Relaxed structures: P-4m2 InGaAs2(112) [zincblende (110)] on C2/m Al2O3(100)

1 cell of InGaAs2(112) on 3 of Al2O3(100), with [1-10] along [001]; the film is strained by +4.7% and −3.9% in the plane and +0.7% along its normal. The learned potential PET-MAD placed the film on the substrate, for up to three pairs of terminations. DFT then relaxed up to 6 Å on each side of the interface, with the rest of the substrate held and the rest of the film rigid, and the same atoms of each slab alone.

The interface (48 Al, 22 As, 11 Ga, 11 In and 72 O atoms), relaxed in r2SCAN+rVV10:
164
Lattice="0 5.6097 0 -8.7086 0 0 0 0 60.48" pbc="T T F"
O -7.257 1.139 7.608
O -4.354 1.139 7.608
O -1.451 1.139 7.608
O -7.258 4.311 7.633
O -4.355 4.311 7.633
O -1.452 4.311 7.633
Al -5.805 5.534 7.867
Al -2.902 5.534 7.867
Al 0 5.534 7.867
Al -7.256 2.719 8.447
Al -4.354 2.719 8.447
Al -1.451 2.719 8.447
O -5.805 2.703 9.462
O -2.902 2.703 9.462
O 0.001 2.703 9.462
O -5.805 5.559 9.686
O -2.902 5.559 9.686
O 0.001 5.559 9.686
Al -7.256 5.522 10.652
Al -4.354 5.522 10.652
Al -1.451 5.522 10.652
Al -5.805 2.798 11.344
Al -2.902 2.798 11.344
Al 0.001 2.798 11.344
O -7.256 3.965 11.436
O -4.354 3.965 11.436
O -1.451 3.965 11.436
O -7.256 1.454 11.542
O -4.353 1.454 11.542
O -1.451 1.454 11.542
O -5.806 2.636 13.29
O -2.903 2.636 13.29
O 0 2.636 13.29
O -5.806 0.106 13.418
O -2.903 0.106 13.418
O 0 0.106 13.418
Al -7.257 1.284 13.46
Al -4.354 1.284 13.46
Al -1.451 1.284 13.46
Al -5.806 4.162 14.228
Al -2.903 4.162 14.228
Al 0 4.162 14.228
O -7.257 4.113 15.209
O -4.354 4.113 15.209
O -1.451 4.113 15.209
O -7.257 1.406 15.318
O -4.354 1.406 15.318
O -1.451 1.406 15.318
Al -5.806 1.357 16.3
Al -2.903 1.357 16.3
Al 0 1.357 16.3
Al -7.257 4.235 17.068
Al -4.354 4.235 17.068
Al -1.451 4.235 17.068
O -5.806 5.413 17.11
O -2.903 5.413 17.11
O 0 5.413 17.11
O -5.806 2.883 17.238
O -2.903 2.883 17.238
O 0 2.883 17.238
O -7.257 4.061 18.991
O -4.354 4.061 18.991
O -1.451 4.061 18.991
O -7.257 1.531 19.12
O -4.354 1.531 19.12
O -1.451 1.531 19.12
Al -5.806 2.709 19.161
Al -2.903 2.709 19.161
Al 0 2.709 19.161
Al -7.257 5.587 19.929
Al -4.354 5.587 19.929
Al -1.451 5.587 19.929
O -5.806 5.538 20.911
O -2.903 5.538 20.911
O 0 5.538 20.911
O -5.806 2.831 21.02
O -2.903 2.831 21.02
O 0 2.831 21.02
Al -7.257 2.782 22.002
Al -4.354 2.782 22.002
Al -1.451 2.782 22.002
Al -5.806 0.05 22.77
Al -2.903 0.05 22.77
Al 0 0.05 22.77
O -7.257 1.228 22.812
O -4.354 1.228 22.812
O -1.451 1.228 22.812
O -7.257 4.308 22.94
O -4.354 4.308 22.94
O -1.451 4.308 22.94
O -8.7 5.485 24.694
O -5.806 5.488 24.701
O -2.909 5.483 24.692
O -8.701 2.971 24.808
O -5.806 2.965 24.817
O -2.907 2.972 24.805
Al -7.252 4.141 24.884
Al -4.358 4.139 24.882
Al -1.45 4.138 24.875
Al -8.693 1.415 25.593
Al -5.807 1.413 25.619
Al -2.913 1.414 25.584
O -1.451 1.373 26.532
O -7.257 1.378 26.594
O -4.35 1.377 26.581
O -1.451 4.242 26.742
O -7.249 4.238 26.768
O -4.359 4.237 26.763
Al -2.899 4.216 27.75
Al -5.803 4.22 27.784
Al -0.004 4.222 27.751
Al -1.453 1.391 28.335
Al -7.261 1.398 28.442
Al -4.346 1.394 28.418
O -5.8 0.174 28.647
O -2.883 0.17 28.605
O -0.02 0.172 28.618
O -5.795 2.642 28.622
O -2.88 2.636 28.573
O -0.032 2.639 28.564
As -7.695 1.982 31.378
As -3.675 1.768 31.5
In -1.373 3.034 31.902
Ga -5.643 3.093 32.111
In -7.881 0.628 33.627
Ga -3.51 0.65 33.689
As -5.6 4.897 33.708
As -1.438 4.854 33.779
As -3.438 2.058 35.729
In -5.731 3.379 35.844
Ga -1.349 3.437 35.821
As -7.995 2.016 35.868
As -1.288 4.864 37.825
Ga -7.904 0.629 37.91
In -3.556 0.613 37.904
As -5.818 4.853 37.989
As -7.853 2.059 39.919
Ga -5.76 3.433 40.004
In -1.412 3.418 39.998
As -3.674 2.048 40.083
As -5.709 4.864 42.013
In -7.977 0.613 42.091
Ga -3.616 0.629 42.097
As -1.53 4.853 42.176
As -3.565 2.059 44.106
In -5.833 3.418 44.185
Ga -1.472 3.433 44.191
As -8.095 2.048 44.27
As -1.421 4.864 46.2
Ga -8.037 0.629 46.284
In -3.689 0.613 46.278
As -5.951 4.853 46.363
As -7.967 2.017 48.321
In -1.516 3.397 48.345
Ga -5.89 3.427 48.366
As -3.795 2.043 48.464
As -5.819 4.868 50.382
Ga -3.731 0.635 50.522
As -1.646 4.865 50.516
In -8.089 0.631 50.578
Ga -1.597 3.025 52.102
In -5.891 3.001 52.187
As -3.613 1.736 52.73
As -8.232 1.933 52.88

The strained slab of P-4m2 InGaAs2(112) [zincblende (110)] alone (22 As, 11 Ga and 11 In atoms), relaxed in r2SCAN+rVV10:
44
Lattice="0 5.6097 0 -8.7086 0 0 0 0 35.84" pbc="T T F"
As -7.731 1.95 7.134
As -3.651 1.736 7.282
In -1.372 2.987 7.82
Ga -5.659 3.022 7.94
In -7.883 0.628 9.424
Ga -3.515 0.642 9.496
As -5.606 4.872 9.507
As -1.44 4.858 9.632
As -3.45 2.05 11.547
As -7.997 2.006 11.684
In -5.74 3.382 11.667
Ga -1.355 3.427 11.657
Ga -7.913 0.625 13.736
In -3.565 0.609 13.73
As -1.297 4.861 13.652
As -5.827 4.849 13.815
As -7.862 2.056 15.745
Ga -5.769 3.43 15.83
In -1.421 3.414 15.824
As -3.683 2.045 15.909
As -5.718 4.861 17.839
In -7.986 0.609 17.917
Ga -3.625 0.625 17.923
As -1.54 4.849 18.002
As -3.574 2.056 19.932
In -5.842 3.414 20.011
Ga -1.481 3.43 20.017
As -8.104 2.045 20.096
As -1.43 4.861 22.026
Ga -8.046 0.625 22.11
In -3.698 0.609 22.104
As -5.961 4.849 22.189
As -7.976 2.014 24.147
Ga -5.899 3.423 24.192
In -1.525 3.393 24.171
As -3.804 2.039 24.29
As -5.829 4.865 26.208
Ga -3.74 0.632 26.348
As -1.655 4.862 26.342
In -8.098 0.627 26.404
Ga -1.606 3.021 27.928
In -5.9 2.997 28.013
As -3.623 1.732 28.556
As -8.241 1.929 28.706
